Relaxed surfaces of Bi13O20 (P23)

Miller indices refer to the conventional cell with roughly a = 10.2 Å. A slab's termination, or an adsorbate's site, needn't be the most stable one. Unless it was free, the lattice is the bulk crystal's, which may come from another functional.

A (111) slab (52 Bi and 80 O atoms), relaxed in r2SCAN+rVV10 with the first 63 atoms held:
132
Lattice="14.4773 0 0 7.2386 12.5377 0 0 0 25.3677" pbc="T T F"
O 7.239 4.179 10.435
O 12.562 4.284 10.428
Bi 15.64 4.846 10.368
O 18.963 8.737 10.428
Bi 10.854 9.107 10.368
Bi 16.937 11.122 10.368
O 11.906 12.054 10.428
O 15.284 2.682 10.484
O 12.846 7.416 10.476
O 16.109 7.416 10.476
O 14.477 10.242 10.476
O 9.158 10.498 10.484
O 18.99 11.895 10.484
O 0 0 10.883
Bi 8.286 2.029 11.043
Bi 4.852 4.347 11.043
Bi 8.577 6.162 11.043
Bi 13.43 1.976 11.118
Bi 14.477 8.358 11.142
Bi 20.528 10.642 11.118
Bi 9.474 12.457 11.118
O 17.194 4.747 11.737
O 9.991 7.812 11.737
O 16.247 12.517 11.737
O 6.432 1.667 11.92
O 9.818 4.737 11.92
O 5.466 6.134 11.92
Bi 12.25 5.461 12.106
Bi 18.1 7.878 12.106
Bi 13.082 11.736 12.106
O 14.477 5.289 12.227
O 11.819 9.893 12.227
O 17.136 9.893 12.227
O 14.477 8.358 13.14
Bi 10.904 0.692 13.303
O 14.477 2.119 13.348
Bi 2.386 2.749 13.303
Bi 8.426 9.097 13.303
O 9.074 11.478 13.348
O 19.881 11.478 13.348
O 4.499 0.381 13.379
O 9.154 2.148 13.449
O 4.522 3.536 13.449
O 11.898 3.706 13.379
O 8.04 6.853 13.449
O 5.319 8.451 13.379
O 7.239 4.179 13.796
Bi 6.076 2.279 13.999
Bi 9.466 4.122 13.999
Bi 6.174 6.137 13.999
Bi 15.542 6.132 14.005
Bi 12.017 8.55 14.005
Bi 15.873 10.393 14.005
Bi 0 0 14.097
O 16.25 4.171 14.696
O 9.965 8.917 14.696
O 17.217 11.987 14.696
O 13.676 5.852 14.864
O 17.048 8.917 14.864
O 12.708 10.306 14.864
Bi 13.139 3.354 15.014
Bi 19.481 9.702 15.014
Bi 10.812 12.02 15.014
O 0 0 7.411
Bi 8.341 0.647 7.54
O 11.825 4.939 7.467
Bi 3.629 4.991 7.54
Bi 9.746 6.9 7.54
O 18.765 7.772 7.467
O 12.842 12.365 7.467
O 8.866 3.19 7.764
O 5.568 3.264 7.764
O 7.282 6.083 7.764
O 16.372 6.22 7.862
O 11.678 7.787 7.862
O 14.477 8.358 7.866
O 15.382 11.068 7.862
Bi 15.349 1.894 8.24
Bi 8.443 10.835 8.24
Bi 19.639 12.346 8.24
Bi 7.239 4.179 8.345
Bi 13.233 6.531 8.3
Bi 16.682 8.194 8.3
Bi 13.517 10.35 8.3
O 9.982 0.499 8.788
O 2.68 3.644 8.788
O 9.054 8.395 8.788
O 2.174 0.331 8.89
Bi 4.992 1.142 8.899
O 13.104 1.717 8.89
Bi 10.992 3.753 8.899
Bi 5.731 7.643 8.899
O 6.438 10.49 8.89
O 7.168 1.194 9.267
O 9.859 5.611 9.267
O 4.688 5.733 9.267
O 2.442 1.434 15.026
O 12.014 1.398 15.026
O 7.26 9.705 15.026
O 0 0 16.23
O 5.374 0.167 16.212
O 11.646 4.571 16.212
O 4.696 7.8 16.212
O 16.39 6.304 16.329
O 11.741 7.729 16.329
O 15.3 11.043 16.329
Bi 8.363 0.957 16.373
O 5.708 3.198 16.408
O 8.854 3.344 16.408
Bi 3.886 4.817 16.373
O 7.154 5.995 16.408
Bi 9.467 6.764 16.373
O 14.477 8.358 16.572
Bi 13.26 6.479 16.855
Bi 16.714 8.244 16.855
Bi 13.458 10.352 16.855
Bi 12.13 0.443 16.983
Bi 1.557 1.811 16.983
Bi 8.028 10.284 16.983
O 10.138 1.149 17.44
O 3.164 3.184 17.44
O 8.414 8.205 17.44
O 2.888 0.359 17.487
O 12.722 2.321 17.487
O 6.106 9.857 17.487
Bi 7.239 4.179 17.634
Bi 4.991 1.534 17.788
Bi 10.653 3.555 17.788
Bi 6.072 7.449 17.788
O 7.229 1.477 18.046
O 4.903 5.539 18.046
O 9.584 5.522 18.046

A (310) slab (104 Bi and 160 O atoms), relaxed in r2SCAN+rVV10 with the first 130 atoms held:
264
Lattice="10.237 0 0 0 32.3721 0 0 0 29.1895" pbc="T T F"
O 1.154 13.679 11.517
O 7.729 0.289 11.691
O 2.605 16.463 11.696
O 0.103 4.526 11.842
O 1.88 10.571 11.787
O 5.222 20.714 11.829
O 6.974 26.787 11.802
O 2.508 0.355 11.888
O 7.632 16.529 11.891
O 3.263 5.301 12.087
O 8.357 21.472 12.117
O 8.87 7.201 12.249
O 1.367 7.399 12.183
O 9.083 11.49 12.246
Bi 6.922 14.613 12.248
O 3.739 23.387 12.243
O 6.498 23.582 12.178
O 3.821 27.493 12.155
Bi 0.165 9.232 12.308
Bi 5.225 25.47 12.315
Bi 1.851 30.796 12.31
Bi 5.012 3.939 12.467
O 5.015 10.138 12.472
Bi 10.072 20.088 12.503
O 10.134 26.314 12.462
Bi 8.386 30.863 12.513
Bi 3.315 14.717 12.56
Bi 6.905 7.609 12.805
Bi 1.809 23.865 12.831
Bi 3.332 7.406 12.873
Bi 8.428 23.552 12.935
Bi 8.428 2.345 13.017
Bi 0 12.949 12.976
Bi 5.118 29.135 12.976
Bi 1.809 2.033 13.121
Bi 6.905 18.289 13.147
Bi 3.332 18.491 13.079
Bi 10.072 5.809 13.449
Bi 3.315 11.18 13.392
Bi 8.386 27.407 13.44
O 5.015 15.76 13.48
Bi 5.012 21.959 13.485
O 10.134 31.955 13.49
Bi 5.225 0.428 13.637
Bi 0.165 16.665 13.644
Bi 1.851 27.474 13.642
O 3.739 2.511 13.709
Bi 6.922 11.284 13.704
O 9.083 14.408 13.706
O 8.87 18.696 13.704
O 6.498 2.316 13.774
O 8.357 4.426 13.836
O 1.367 18.499 13.769
O 3.821 30.776 13.797
O 3.263 20.597 13.866
O 5.222 5.184 14.124
O 7.632 9.369 14.061
O 0.103 21.371 14.11
O 2.508 25.543 14.064
O 6.974 31.483 14.15
O 1.88 15.327 14.165
O 2.605 9.434 14.256
O 7.729 25.609 14.261
O 1.154 12.219 14.435
O 6.416 20.244 14.572
O 6.416 28.314 14.618
O 1.154 3.967 14.754
O 2.605 6.752 14.933
O 7.729 22.949 14.928
O 1.88 0.859 15.024
O 6.974 17.076 15.04
O 7.632 6.817 15.129
O 5.222 11.002 15.066
O 2.508 23.015 15.126
O 0.103 27.187 15.08
O 3.263 27.961 15.324
O 8.357 11.76 15.354
O 6.498 13.87 15.415
O 3.821 17.782 15.393
O 1.367 30.059 15.42
O 9.083 1.778 15.484
Bi 6.922 4.902 15.485
O 3.739 13.675 15.48
Bi 1.851 21.084 15.547
O 8.87 29.862 15.486
Bi 0.165 31.893 15.545
Bi 5.225 15.758 15.552
O 5.015 0.426 15.709
Bi 10.072 10.377 15.741
O 10.134 16.603 15.699
Bi 8.386 21.152 15.75
Bi 5.012 26.6 15.704
Bi 3.315 5.006 15.797
Bi 6.905 30.27 16.043
Bi 1.809 14.153 16.069
Bi 3.332 30.067 16.11
Bi 0 3.237 16.213
Bi 8.428 13.841 16.173
Bi 5.118 19.423 16.213
Bi 3.332 8.78 16.317
Bi 8.428 25.006 16.254
Bi 6.905 8.577 16.384
Bi 1.809 24.693 16.358
Bi 3.315 1.469 16.629
O 5.015 6.048 16.717
Bi 5.012 12.247 16.723
Bi 8.386 17.695 16.677
O 10.134 22.244 16.727
Bi 10.072 28.47 16.686
Bi 6.922 1.573 16.942
O 9.083 4.697 16.943
Bi 0.165 6.954 16.882
O 8.87 8.985 16.941
Bi 1.851 17.763 16.88
Bi 5.225 23.088 16.874
O 3.739 25.171 16.946
O 1.367 8.787 17.006
O 3.821 21.065 17.034
O 6.498 24.976 17.011
O 3.263 10.885 17.103
O 8.357 27.087 17.073
O 0.103 11.66 17.347
O 2.508 15.831 17.301
O 7.632 32.03 17.298
O 1.88 5.615 17.402
O 6.974 21.771 17.387
O 5.222 27.844 17.361
O 7.729 15.897 17.498
O 2.605 32.095 17.493
O 1.154 2.508 17.673
Bi 7.145 30.615 7.422
Bi 5.868 2.44 7.993
O 7.947 28.831 8.007
O 7.952 2.82 8.14
O 7.821 13.572 8.245
Bi 0.25 19.032 8.255
O 2.163 19.691 8.352
O 1.378 23.298 8.422
O 6.24 7.331 8.608
O 7.29 10.222 8.609
O 5.447 30.344 8.591
O 7.767 16.786 8.705
O 2.464 26.366 8.71
O 2.61 10.215 8.84
O 8.565 31.277 8.819
O 6.554 0.712 9.022
Bi 9.032 15.131 9.023
O 3.841 0.8 9.065
Bi 7.963 8.363 9.213
O 5.702 4.004 9.285
Bi 1.953 8.353 9.295
Bi 4.729 13.718 9.257
O 2.867 14.76 9.278
O 5.342 19.523 9.34
O 9.523 20.708 9.283
Bi 3.191 24.535 9.289
Bi 10.072 29.672 9.291
O 0.175 3.456 9.393
O 0.668 17.307 9.408
Bi 8.443 4.3 9.599
Bi 4.925 6.106 9.625
Bi 8.222 11.982 9.613
Bi 2.733 16.915 9.651
Bi 8.526 0.959 9.758
Bi 1.988 1.125 9.832
Bi 0.181 22.504 9.781
Bi 3.501 20.532 9.866
Bi 1.744 11.816 10.017
Bi 6.361 17.543 10.02
Bi 3.377 27.913 9.99
Bi 6.911 28.096 9.951
O 0.178 9.187 10.213
Bi 5.006 31.615 10.196
Bi 5.244 10.203 10.346
O 4.738 25.727 10.306
Bi 1.631 4.719 10.446
Bi 0.158 26.261 10.391
O 6.357 12.121 10.524
O 3.728 12.269 10.489
Bi 6.912 21.007 10.489
O 9.18 23.907 10.475
O 8.915 28.429 10.549
O 3.603 8.037 10.555
O 1.371 28.115 10.593
O 3.215 30.353 10.632
O 8.482 14.139 10.807
O 5.287 14.984 10.808
O 0.127 31.077 10.847
O 2.574 2.864 10.861
O 7.608 19.054 10.907
O 1.865 24.979 10.928
O 7.822 2.871 10.976
O 7.073 8.979 11.036
O 2.725 19.025 11.023
O 6.476 29.794 11.215
O 6.083 5.941 11.308
O 1.334 21.861 11.289
O 6.083 10.245 17.882
O 1.334 26.698 17.9
O 6.476 18.764 17.974
O 7.073 7.207 18.154
O 7.822 13.315 18.213
O 2.725 29.534 18.167
O 2.574 13.322 18.328
O 0.127 17.482 18.342
O 1.865 23.579 18.261
O 7.608 29.504 18.283
O 5.287 1.202 18.381
O 8.482 2.047 18.382
O 3.603 8.149 18.635
O 3.215 18.205 18.558
O 8.915 20.129 18.641
O 1.371 20.443 18.597
O 3.728 3.918 18.701
O 6.357 4.065 18.666
Bi 1.631 11.467 18.743
O 9.18 24.651 18.715
Bi 6.912 27.551 18.7
Bi 5.244 5.983 18.844
Bi 0.158 22.297 18.799
O 4.738 22.831 18.883
O 0.178 6.999 18.976
Bi 5.006 16.943 18.994
Bi 1.744 4.37 19.172
Bi 6.911 20.462 19.239
Bi 3.377 20.646 19.2
Bi 6.361 31.016 19.169
Bi 3.501 28.026 19.324
Bi 1.988 15.061 19.358
Bi 8.526 15.227 19.432
Bi 0.181 26.054 19.409
Bi 2.733 31.643 19.539
Bi 8.222 4.204 19.577
Bi 4.925 10.08 19.565
Bi 8.443 11.886 19.591
O 0.175 12.73 19.797
O 5.342 29.035 19.849
O 0.668 31.251 19.781
O 2.867 1.426 19.911
Bi 4.729 2.468 19.932
Bi 1.953 7.833 19.894
O 5.702 12.182 19.905
Bi 10.072 18.886 19.899
Bi 3.191 24.023 19.9
O 9.523 27.85 19.906
Bi 7.963 7.823 19.977
O 3.841 15.387 20.125
Bi 9.032 1.055 20.166
O 6.554 15.474 20.168
O 2.61 5.971 20.35
O 8.565 17.282 20.37
O 2.464 22.192 20.479
O 7.767 31.772 20.484
O 7.29 5.964 20.58
O 6.24 8.855 20.582
O 5.447 18.214 20.598
O 1.378 25.26 20.768
O 2.163 28.868 20.837
O 7.821 2.614 20.944
Bi 0.25 29.526 20.935
O 7.952 13.366 21.049
Bi 5.868 13.746 21.196
O 7.947 19.728 21.182
Bi 7.145 17.943 21.768

A (100) slab (52 Bi and 80 O atoms), relaxed in r2SCAN+rVV10 with the first 46 atoms held:
132
Lattice="14.4773 0 0 0 14.4773 0 0 0 24.4836" pbc="T T F"
O 9.818 2.726 10.891
O 11.898 4.512 10.891
O 2.579 9.965 10.891
O 4.659 11.751 10.891
O 2.717 2.571 10.989
O 4.522 4.668 10.989
O 9.955 9.81 10.989
O 11.761 11.906 10.989
O 4.614 0 11.646
O 9.863 0 11.646
O 2.625 7.239 11.646
O 11.853 7.239 11.646
Bi 1.163 1.396 11.698
Bi 4.852 2.235 11.716
Bi 2.386 5.003 11.716
Bi 6.076 5.843 11.698
Bi 8.402 8.634 11.698
Bi 12.091 9.474 11.716
Bi 9.625 12.242 11.716
Bi 13.314 13.082 11.698
O 12.562 1.769 12.123
O 9.154 5.469 12.123
O 5.324 9.008 12.123
O 1.915 12.708 12.123
O 7.239 1.835 12.204
O 0 5.403 12.204
O 0 9.074 12.204
O 7.239 12.642 12.204
Bi 10.812 1.048 13.395
O 0.806 2.74 13.398
O 6.432 4.499 13.398
Bi 10.904 6.191 13.395
Bi 3.574 8.286 13.395
O 8.045 9.978 13.398
O 13.671 11.738 13.398
Bi 3.665 13.43 13.395
Bi 7.239 0 13.502
Bi 0 7.239 13.502
O 2.74 0.806 13.606
Bi 8.286 3.574 13.609
Bi 13.43 3.665 13.609
O 4.499 6.432 13.606
O 9.978 8.045 13.606
Bi 1.048 10.812 13.609
Bi 6.191 10.904 13.609
O 11.738 13.671 13.606
O 9.158 7.722 6.759
O 12.553 13.982 6.754
Bi 7.333 7.362 7.734
Bi 14.382 14.358 7.719
O 14.029 1.864 7.796
O 7.671 5.377 7.809
Bi 10.448 8.192 8.305
Bi 11.274 13.509 8.307
O 8.286 2.757 8.523
O 13.452 4.491 8.514
O 0.95 10.047 8.512
O 6.295 11.668 8.504
Bi 0.709 3.461 8.568
Bi 6.538 3.757 8.564
Bi 3.398 1.064 8.694
Bi 3.849 6.164 8.703
O 3.084 8.05 8.717
O 4.157 13.656 8.726
O 10.519 0.87 8.802
O 11.208 6.357 8.801
Bi 8.118 10.838 8.802
Bi 13.605 10.87 8.805
O 8.628 7.764 9.412
O 13.099 13.94 9.404
O 1.687 0.309 9.643
O 5.193 1.83 9.71
O 2.05 5.403 9.699
O 5.543 6.95 9.669
O 12.778 9.2 9.769
O 8.93 12.511 9.761
Bi 12.981 6.066 9.942
Bi 8.753 1.156 9.951
Bi 1.416 8.43 9.98
Bi 5.84 13.264 9.971
Bi 12.252 2.509 10.12
Bi 9.45 4.725 10.121
Bi 4.933 9.678 10.167
Bi 2.295 12.029 10.172
O 0.05 2.894 10.516
O 7.18 4.331 10.52
O 7.219 10.083 10.551
O 0.016 11.617 10.565
O 1.907 6.925 14.281
O 9.144 14.136 14.271
O 5.379 0.133 14.474
O 12.616 7.394 14.471
O 7.456 1.915 14.914
O 0.206 9.178 14.918
O 12.808 1.973 15.006
O 5.577 9.216 14.999
O 14.323 5.527 15.132
O 7.087 12.736 15.141
Bi 4.691 2.694 15.241
Bi 11.931 9.942 15.241
Bi 1.603 1.171 15.321
O 8.389 4.965 15.329
Bi 5.789 6.156 15.251
Bi 8.854 8.393 15.334
O 1.165 12.225 15.303
Bi 12.996 13.425 15.277
O 2.701 2.737 15.991
O 9.94 9.971 15.994
Bi 2.132 5.978 16.144
O 10.405 6.891 16.093
Bi 9.344 13.19 16.136
O 3.172 14.137 16.093
O 4.907 4.563 16.18
O 12.133 11.809 16.186
O 11.2 0.036 16.265
O 11.719 4.492 16.264
O 3.972 7.274 16.264
O 4.474 11.73 16.253
O 9.829 2.667 16.376
O 2.587 9.907 16.368
Bi 12.809 6.502 16.472
Bi 5.563 13.732 16.477
Bi 11.792 2.115 16.797
Bi 4.552 9.354 16.787
O 5.506 1.635 16.88
Bi 9.745 4.97 16.885
O 12.745 8.883 16.882
Bi 2.502 12.218 16.873
Bi 7.677 2.071 16.999
Bi 0.438 9.323 17.002
O 8.063 0.036 17.189
O 0.831 7.289 17.194

A (210) slab (78 Bi and 120 O atoms), relaxed in r2SCAN+rVV10 with the first 90 atoms held:
198
Lattice="10.237 0 0 0 22.8905 0 0 0 29.4401" pbc="T T F"
Bi 5.225 6.011 11.419
O 8.357 17.472 11.516
O 2.605 12.454 11.808
O 3.821 4.03 11.864
Bi 1.809 19.942 11.885
Bi 8.386 0.644 11.986
O 1.154 9.672 12.024
O 7.632 12.546 11.992
Bi 8.428 19.648 12.032
O 6.974 4.779 12.113
Bi 10.072 16.157 12.095
Bi 1.851 0.739 12.178
Bi 6.922 10.701 12.616
O 1.88 6.634 12.732
Bi 5.012 18.147 12.802
Bi 3.315 10.848 12.91
Bi 3.332 14.658 12.891
O 2.508 21.778 12.868
O 6.416 1.709 13.024
Bi 6.905 14.466 12.986
O 9.083 7.608 13.056
O 7.729 21.871 13.054
Bi 0.165 5.382 13.436
O 3.263 16.853 13.371
O 5.015 6.302 13.471
O 8.87 14.949 13.48
O 0.103 17.654 13.504
O 0.103 0.658 13.641
O 1.367 3.55 13.572
Bi 0 9.156 13.572
O 1.367 14.763 13.573
O 8.87 3.364 13.665
O 5.015 12.01 13.674
Bi 0.165 12.93 13.708
O 3.263 1.459 13.773
O 9.083 10.704 14.088
O 6.416 16.604 14.12
O 7.729 19.332 14.091
Bi 6.905 3.846 14.158
Bi 3.315 7.464 14.234
Bi 5.012 0.165 14.342
Bi 3.332 3.655 14.254
O 2.508 19.425 14.277
O 1.88 11.678 14.413
Bi 6.922 7.612 14.529
Bi 10.072 2.155 15.05
O 6.974 13.533 15.031
Bi 1.851 17.573 14.967
O 1.154 8.64 15.12
Bi 8.428 21.555 15.112
O 7.632 5.766 15.152
Bi 8.386 17.669 15.158
O 2.605 5.858 15.336
O 3.821 14.282 15.281
Bi 1.809 21.261 15.259
O 8.357 0.841 15.628
Bi 5.225 12.302 15.725
O 5.222 1.631 15.806
O 10.134 13.159 15.751
O 3.739 21.817 15.774
O 5.222 7.525 15.916
O 3.739 10.229 15.949
O 6.498 10.413 15.857
Bi 5.118 16.023 15.861
O 6.498 21.633 15.866
O 10.134 18.888 15.971
Bi 5.225 19.745 15.997
O 8.357 8.316 16.094
O 2.605 3.298 16.386
O 3.821 17.765 16.442
Bi 1.809 10.786 16.463
O 1.154 0.516 16.603
O 7.632 3.39 16.57
Bi 8.428 10.491 16.61
Bi 8.386 14.378 16.565
Bi 10.072 7.001 16.673
O 6.974 18.513 16.691
Bi 1.851 14.474 16.756
Bi 6.922 1.545 17.194
O 1.88 20.368 17.31
Bi 5.012 8.991 17.38
O 2.508 12.621 17.446
Bi 3.315 1.692 17.488
Bi 3.332 5.501 17.469
Bi 6.905 5.31 17.564
O 7.729 12.714 17.632
O 6.416 15.443 17.602
O 9.083 21.343 17.634
O 3.263 7.697 17.949
Bi 0.165 19.117 18.014
O 2.346 21.99 7.491
O 1.469 18.783 7.619
Bi 0.417 2.287 7.89
Bi 0.337 14.483 8.016
O 2.249 15.155 8.014
Bi 3.193 20.294 8.182
Bi 7.035 0.266 8.449
O 2.569 3.007 8.524
Bi 3.48 0.972 8.598
O 8.909 1.199 8.756
O 7.825 9.171 8.83
O 7.914 12.405 8.811
O 9.637 16.29 8.841
O 5.823 1.833 8.933
O 10.223 3.93 9.034
O 5.416 15.162 9.046
Bi 0.277 18.146 9.066
Bi 0.181 21.92 9.147
O 4.813 21.532 9.159
O 1.314 0.898 9.302
Bi 9.109 10.76 9.375
O 0.757 12.941 9.391
Bi 3.564 16.218 9.397
O 7.591 5.839 9.561
O 9.221 19.583 9.564
O 2.91 10.403 9.673
Bi 2.812 12.565 9.718
Bi 4.784 9.333 9.816
O 2.586 5.865 9.852
Bi 6.981 16.76 9.916
O 1.925 20.784 9.865
Bi 6.448 13.262 9.981
Bi 1.904 4.012 10.384
Bi 8.415 4.178 10.409
Bi 8.279 7.763 10.392
O 7.123 22.526 10.46
O 7.652 14.907 10.673
O 1.408 17.752 10.676
O 3.851 0.99 10.795
Bi 1.767 7.598 10.774
O 2.789 14.907 10.772
O 5.313 10.864 11.128
Bi 5.332 2.497 11.177
Bi 5.24 21.361 11.185
O 10.111 22.205 11.213
O 6.399 7.983 11.261
O 3.735 8.131 11.255
O 8.522 10.083 11.291
O 5.3 16.775 11.268
O 6.471 19.584 11.298
O 10.052 5.187 11.395
O 3.802 19.502 11.439
O 0.149 8.524 18.018
O 1.381 17.207 18.033
O 1.331 5.589 18.114
O 8.874 5.808 18.098
O 5.059 20.093 18.071
O 8.898 17.01 18.213
Bi 0.006 22.887 18.163
O 4.931 2.948 18.269
Bi 0.069 3.841 18.314
O 0.156 14.362 18.274
O 3.253 15.123 18.365
Bi 3.364 17.42 18.625
O 7.801 10.241 18.699
O 9.049 1.479 18.8
O 6.092 7.14 18.845
O 2.565 10.256 18.806
Bi 5.174 13.965 18.867
Bi 6.973 17.636 18.909
Bi 6.772 21.207 18.901
O 1.779 2.424 18.985
Bi 3.128 21.015 18.989
O 7.784 19.539 19.428
O 7.101 4.202 19.505
Bi 1.593 8.514 19.493
Bi 2.101 12.135 19.615
Bi 8.591 12.307 19.628
Bi 10.078 15.965 19.617
O 2.53 19.213 19.698
O 1.203 22.344 19.674
O 3.536 5.178 19.849
Bi 5.127 3.219 20.338
Bi 8.381 9.067 20.309
O 3.989 12.337 20.315
O 6.619 12.72 20.302
O 8.626 14.441 20.34
O 6.428 1.335 20.412
O 0.142 4.182 20.379
O 0.152 9.89 20.355
O 5.465 15.374 20.372
O 3.829 1.191 20.526
Bi 4.894 7.29 20.496
O 5.753 9.346 20.593
O 5.465 21.29 20.601
O 7.945 16.965 20.824
Bi 1.85 1.599 20.935
Bi 1.898 5.152 21.153
Bi 7.944 5.203 21.164
Bi 8.311 1.619 21.386
O 7.937 10.777 21.463
Bi 5.797 11.188 21.529
Bi 7.142 15.254 21.591
O 6.116 6.093 21.673
Bi 5.414 0.004 21.883
O 2.561 3.386 21.887
O 7.513 3.424 22.159
O 7.433 0.173 22.559

A (110) slab (52 Bi and 80 O atoms), relaxed in r2SCAN+rVV10 with the first 90 atoms held:
132
Lattice="10.237 0 0 0 14.4773 0 0 0 33.3844" pbc="T T F"
Bi 1.851 1.187 11.734
Bi 8.386 1.339 11.885
Bi 3.315 8.634 11.91
Bi 5.225 3.574 12.025
Bi 0.165 10.862 12.009
O 10.134 2.753 12.271
O 5.015 9.978 12.266
Bi 5.118 0 13.073
O 3.821 1.835 13.073
O 6.974 2.625 13.073
O 1.88 4.58 13.073
O 9.083 5.607 13.073
Bi 0 7.239 13.073
O 9.083 8.87 13.073
O 1.88 9.897 13.073
O 6.974 11.853 13.073
O 3.821 12.642 13.073
O 5.015 4.499 13.879
O 10.134 11.725 13.875
Bi 0.165 3.616 14.137
Bi 5.225 10.904 14.121
Bi 3.315 5.843 14.236
Bi 8.386 13.139 14.26
Bi 1.851 13.29 14.411
Bi 6.922 6.076 14.469
O 1.154 7.239 14.704
O 1.367 1.92 14.846
O 6.498 9.154 14.842
O 6.416 0 14.908
O 8.87 1.773 14.993
O 3.739 9.008 14.988
Bi 6.905 2.386 15.308
Bi 1.809 9.699 15.3
Bi 3.332 2.235 15.459
Bi 8.428 9.466 15.533
O 7.632 4.522 15.644
O 3.263 0 15.698
O 8.357 7.239 15.731
O 2.508 11.751 15.652
O 2.605 4.668 15.79
O 5.222 6.432 15.813
O 7.729 11.898 15.799
O 0.103 13.676 15.825
Bi 5.012 13.43 16.647
Bi 10.072 1.064 16.688
Bi 10.072 6.174 16.696
Bi 5.012 8.286 16.738
O 5.222 0.806 17.572
O 2.605 2.571 17.595
O 0.103 8.04 17.559
O 7.729 9.818 17.585
O 8.357 0 17.653
O 7.632 2.717 17.74
O 3.263 7.239 17.687
O 2.508 9.965 17.732
Bi 3.332 5.003 17.925
Bi 8.428 12.25 17.851
Bi 6.905 4.852 18.076
Bi 1.809 12.017 18.084
O 8.87 5.466 18.392
O 3.739 12.708 18.397
O 1.367 5.319 18.539
O 6.416 7.239 18.476
O 6.498 12.562 18.542
O 1.154 0 18.68
Bi 6.922 1.163 18.916
Bi 1.851 8.426 18.973
Bi 3.315 1.396 19.149
Bi 8.386 8.577 19.124
Bi 0.165 3.623 19.247
Bi 5.225 10.812 19.264
O 5.015 2.74 19.505
O 10.134 9.991 19.51
Bi 0 0 20.312
O 9.083 1.632 20.312
O 1.88 2.659 20.312
O 6.974 4.614 20.312
O 3.821 5.403 20.312
Bi 5.118 7.239 20.312
O 3.821 9.074 20.312
O 6.974 9.863 20.312
O 1.88 11.819 20.312
O 9.083 12.846 20.312
O 10.134 4.486 21.113
O 5.015 11.738 21.118
Bi 5.225 3.665 21.359
Bi 0.165 10.854 21.376
Bi 8.386 5.9 21.499
Bi 3.315 13.082 21.474
Bi 1.851 6.051 21.65
Bi 7.144 13.701 7.222
O 9.261 0.044 7.644
O 6.938 1.222 7.886
O 5.308 13.563 8.385
Bi 8.838 1.977 8.51
O 7.97 12.566 8.806
Bi 10 13.258 9.325
Bi 5.123 0.776 9.535
O 9.998 0.777 10.126
O 7.657 2.346 10.259
O 2.69 9.992 10.497
O 2.559 2.753 10.639
O 3.399 14.453 10.656
Bi 6.973 12.103 10.825
Bi 3.419 12.026 10.943
Bi 1.982 4.825 10.962
O 6.365 14.193 11.029
O 8.94 12.708 11.225
O 3.933 5.313 11.377
O 1.453 12.513 11.382
O 1.337 7.175 11.578
O 1.337 0.064 21.807
O 3.933 1.925 22.008
O 1.453 9.203 22.002
O 8.94 9.008 22.16
Bi 1.982 2.414 22.422
O 6.365 7.523 22.355
Bi 3.419 9.69 22.441
Bi 6.973 9.613 22.559
O 2.559 4.486 22.745
O 3.399 7.263 22.728
O 2.69 11.724 22.887
O 7.657 4.892 23.125
O 9.998 6.462 23.258
Bi 5.123 6.463 23.85
Bi 10 8.458 24.06
O 7.97 9.149 24.579
Bi 8.838 5.262 24.875
O 5.308 8.153 25
O 6.938 6.017 25.498
O 9.261 7.194 25.741
Bi 7.144 8.015 26.162
